Relaxed crystal structures

CrMnP (P-62m), relaxed in r2SCAN:
{"group": "P-62m", "cell": {"a": 6.15, "c": 3.598}, "sites": [["Mn", "3g", 0.5904, 0, 0.5], ["Cr", "3f", 0.2514, 0, 0], ["P", "2c", "1/3", "2/3", 0], ["P", "1b", 0, 0, 0.5]]}
